Relaxed structures: Fd-3m Si(110) on Ia-3 Gd2O3(110)

4 cells of Si(110) on 1 of Gd2O3(110), with [1-11] along [1-1-1]; the film is strained by −1.3% and −1.3% in the plane and +0.9% along its normal. The learned potential PET-MAD placed the film on the substrate, for up to three pairs of terminations. DFT then relaxed up to 6 Å on each side of the interface, with the rest of the substrate held and the rest of the film rigid, and the same atoms of each slab alone.

The interface (Gd40H8O60Si96), relaxed in r2SCAN+rVV10:
204
Lattice="9.281 0 0 -3.0936 8.7502 0 0 0 56" pbc="T T F"
O 5.227 0.868 7.266
Gd 1.771 5.185 7.338
O 5.501 8.121 7.305
O 3.972 5.198 7.384
Gd 4.447 2.975 7.532
O -0.416 5.6 7.496
Gd -1.784 7.336 7.536
O 2.098 3.131 7.61
Gd 7.387 1.198 7.688
O 6.569 3.303 7.672
Gd 4.451 6.703 8.885
O -0.764 8.646 8.864
O 2.084 6.516 9.006
Gd -1.507 4.33 9.122
O -0.491 2.303 9.157
Gd 1.518 8.736 9.186
O 6.686 6.398 9.293
O 6.862 0.111 9.531
Gd 1.705 2.024 9.466
O 4.056 2.179 9.533
O 6.68 3.291 10.929
O 4.108 5.671 10.906
Gd -1.333 7.495 10.888
O -0.475 5.331 11.018
Gd 7.919 1.392 11.094
Gd 1.743 5.739 11.103
O 2.074 3.516 11.165
O 0.865 0.794 11.266
Gd 4.456 3.443 11.325
O 0.834 7.917 11.251
O 3.95 8.743 12.615
Gd 7.54 4.512 12.696
O -2.355 6.801 12.709
O 3.833 1.873 12.84
Gd 1.547 2.188 12.934
Gd 4.641 6.563 12.934
O -0.739 2.502 13.028
O 2.355 6.324 13.159
Gd 1.741 8.613 13.171
O 5.331 4.383 13.253
Gd 7.928 0.957 14.591
O 2.238 3.554 14.662
O -0.856 5.189 14.675
O 1.01 0.875 14.757
Gd 4.447 3.007 14.828
Gd -1.741 7.382 14.828
O 0.489 7.807 14.9
O 5.699 1.107 14.995
O 5.177 7.485 14.982
Gd 1.353 5.606 15.066
O 5.448 4.3 16.403
O 8.271 2.14 16.498
Gd 1.353 2.325 16.485
O 2.605 6.7 16.628
Gd 4.641 0 16.723
Gd -1.547 4.375 16.723
O 3.582 2.05 16.817
O -2.083 6.61 16.948
O 0.739 4.45 17.042
Gd 4.835 6.426 16.96
Gd 4.835 3.144 18.38
O 5.699 0.943 18.546
O 1.01 1.265 18.464
O 0.489 7.643 18.451
Gd 7.928 1.368 18.617
Gd 1.741 5.743 18.617
O 5.177 7.875 18.689
O 7.043 3.562 18.771
O 3.95 5.196 18.783
Gd -1.741 7.794 18.855
O 0.85 4.337 20.183
Gd 4.443 0.133 20.29
O 3.856 2.428 20.331
O 6.924 6.255 20.426
Gd 1.545 2.166 20.542
Gd 4.649 6.557 20.501
O 2.374 6.883 20.562
O 8.506 1.915 20.736
Gd -1.357 4.239 20.737
O -0.869 8.73 20.804
Gd 1.77 5.326 22.138
O 4.149 5.231 22.301
O 5.325 7.887 22.337
O 5.264 0.839 22.351
Gd -1.727 7.419 22.425
Gd 4.452 3.008 22.474
O 6.697 3.466 22.513
O -0.479 5.536 22.531
Gd 7.522 1.211 22.635
O 2.168 3.103 22.568
O 2.369 0.128 23.722
O 2.221 6.777 23.676
O -0.363 2.373 23.783
Gd 4.367 6.653 24.041
Gd -1.313 4.293 24.199
Gd 1.404 8.653 24.277
Gd 1.65 2.058 24.469
O 6.736 6.37 24.672
O 6.831 0.037 24.798
O 4.008 2.179 24.753
Si -1.997 7.023 26.118
Si 1.127 4.626 26.214
Si 7.273 0.619 26.316
Si 4.343 2.802 26.303
Si 3.46 4.922 26.29
Si 6.629 2.833 26.382
Si 0.251 6.732 26.497
Si 0.25 0.351 26.559
Si 3.456 1.542 28.14
Si 4.201 5.926 28.249
Si 6.546 5.964 28.23
Si 1.064 8.059 28.243
Si 3.415 8.117 28.201
Si 1.128 1.528 28.339
Si 0.378 3.747 28.278
Si 7.342 3.772 28.352
Si 4.203 2.623 30.146
Si 7.279 0.459 30.165
Si 6.53 2.664 30.233
Si 1.152 4.828 30.201
Si 3.48 4.846 30.208
Si -1.969 7.032 30.179
Si 0.359 7.016 30.229
Si 0.331 0.459 30.252
Si 1.129 1.559 32.141
Si 3.458 1.573 32.141
Si 7.317 3.746 32.141
Si 0.364 3.761 32.141
Si 4.223 5.934 32.141
Si 6.552 5.948 32.141
Si 1.129 8.121 32.141
Si 3.458 8.136 32.141
Si 0.364 0.479 34.079
Si 7.317 0.465 34.079
Si 4.223 2.653 34.079
Si 6.552 2.667 34.079
Si 1.129 4.84 34.079
Si 3.458 4.854 34.079
Si -1.964 7.028 34.079
Si 0.364 7.042 34.079
Si 1.129 1.559 36.016
Si 3.458 1.573 36.017
Si 7.317 3.746 36.016
Si 0.364 3.761 36.017
Si 4.223 5.934 36.016
Si 6.552 5.948 36.017
Si 1.129 8.121 36.016
Si 3.458 8.136 36.017
Si 0.364 0.479 37.955
Si 7.317 0.465 37.954
Si 4.223 2.653 37.954
Si 6.552 2.667 37.955
Si 1.129 4.84 37.954
Si 3.458 4.854 37.955
Si -1.964 7.028 37.954
Si 0.364 7.042 37.955
Si 1.129 1.559 39.892
Si 3.458 1.573 39.892
Si 7.317 3.746 39.892
Si 0.364 3.761 39.892
Si 4.223 5.934 39.892
Si 6.552 5.948 39.892
Si 1.129 8.121 39.892
Si 3.458 8.136 39.892
Si 0.364 0.479 41.83
Si 7.317 0.465 41.83
Si 4.223 2.653 41.83
Si 6.552 2.667 41.83
Si 1.129 4.84 41.83
Si 3.458 4.854 41.83
Si -1.964 7.028 41.83
Si 0.364 7.042 41.83
Si 1.13 1.563 43.759
Si 3.458 1.573 43.761
Si 0.364 3.76 43.761
Si 7.317 3.75 43.759
Si 4.223 5.938 43.759
Si 6.551 5.948 43.761
Si 1.13 8.125 43.759
Si 3.458 8.136 43.761
Si 0.367 0.483 45.692
Si 7.317 0.468 45.691
Si 4.224 2.656 45.691
Si 6.554 2.671 45.692
Si 1.13 4.843 45.691
Si 3.461 4.858 45.692
Si -1.964 7.031 45.691
Si 0.367 7.046 45.692
Si 1.134 1.57 47.616
Si 3.456 1.573 47.616
Si 0.362 3.761 47.616
Si 7.321 3.758 47.616
Si 4.227 5.945 47.616
Si 6.549 5.948 47.616
Si 1.134 8.133 47.616
Si 3.456 8.136 47.616
H 7.063 0.113 48.815
H 0.616 0.843 48.814
H 3.97 2.301 48.815
H 6.803 3.03 48.814
H 0.876 4.488 48.815
H 3.71 5.218 48.814
H -2.218 6.676 48.815
H 0.616 7.405 48.814

The strained slab of Fd-3m Si(110) alone (H8Si96), relaxed in r2SCAN+rVV10:
104
Lattice="9.281 0 0 -3.0936 8.7502 0 0 0 35.84" pbc="T T F"
Si 0.426 0.58 6.552
Si 6.613 2.767 6.552
Si 3.519 4.955 6.552
Si 0.426 7.143 6.552
Si 7.498 0.738 7.272
Si 4.404 2.926 7.272
Si 1.31 5.114 7.271
Si -1.783 7.301 7.271
Si 1.056 1.465 8.682
Si 7.243 3.653 8.682
Si 4.149 5.84 8.682
Si 1.056 8.028 8.682
Si 3.384 1.478 8.753
Si 0.291 3.665 8.753
Si 6.478 5.853 8.753
Si 3.384 8.04 8.753
Si 0.313 0.416 10.659
Si 7.261 0.398 10.692
Si 4.166 2.586 10.692
Si 6.5 2.603 10.659
Si 1.072 4.773 10.691
Si 3.406 4.792 10.659
Si -2.021 6.96 10.691
Si 0.313 6.979 10.659
Si 1.066 1.481 12.617
Si 3.395 1.495 12.617
Si 0.301 3.682 12.617
Si 7.253 3.668 12.617
Si 4.16 5.856 12.617
Si 6.488 5.87 12.617
Si 1.066 8.043 12.617
Si 3.394 8.057 12.617
Si 0.301 0.401 14.555
Si 7.253 0.387 14.554
Si 4.16 2.574 14.554
Si 6.488 2.589 14.555
Si 1.066 4.762 14.554
Si 3.394 4.776 14.555
Si -2.028 6.949 14.554
Si 0.301 6.964 14.555
Si 1.066 1.481 16.492
Si 3.395 1.495 16.492
Si 0.301 3.682 16.492
Si 7.253 3.668 16.492
Si 4.16 5.856 16.492
Si 6.488 5.87 16.492
Si 1.066 8.043 16.492
Si 3.394 8.057 16.492
Si 0.301 0.401 18.43
Si 7.253 0.387 18.43
Si 4.16 2.574 18.43
Si 6.488 2.589 18.43
Si 1.066 4.762 18.43
Si 3.394 4.776 18.43
Si -2.028 6.949 18.43
Si 0.301 6.964 18.43
Si 1.066 1.481 20.368
Si 3.395 1.495 20.368
Si 0.301 3.682 20.368
Si 7.253 3.668 20.368
Si 4.16 5.856 20.368
Si 6.488 5.87 20.368
Si 1.066 8.043 20.368
Si 3.394 8.057 20.368
Si 0.301 0.401 22.306
Si 7.253 0.387 22.306
Si 4.16 2.574 22.306
Si 6.488 2.589 22.306
Si 1.066 4.762 22.306
Si 3.394 4.776 22.306
Si -2.028 6.949 22.306
Si 0.301 6.964 22.306
Si 1.066 1.484 24.235
Si 3.395 1.495 24.237
Si 0.301 3.682 24.237
Si 7.254 3.672 24.235
Si 4.16 5.86 24.235
Si 6.488 5.87 24.237
Si 1.066 8.047 24.235
Si 3.394 8.057 24.237
Si 0.304 0.405 26.167
Si 7.254 0.39 26.167
Si 4.16 2.577 26.167
Si 6.491 2.592 26.167
Si 1.066 4.765 26.167
Si 3.397 4.78 26.167
Si -2.027 6.952 26.167
Si 0.304 6.968 26.167
Si 1.07 1.492 28.091
Si 3.392 1.495 28.091
Si 0.298 3.682 28.091
Si 7.258 3.679 28.091
Si 4.164 5.867 28.091
Si 6.486 5.87 28.091
Si 1.07 8.054 28.091
Si 3.392 8.057 28.091
H 7 0.035 29.291
H 0.553 0.764 29.29
H 3.906 2.223 29.291
H 6.74 2.952 29.29
H 0.813 4.41 29.291
H 3.646 5.14 29.29
H -2.281 6.598 29.291
H 0.553 7.327 29.29
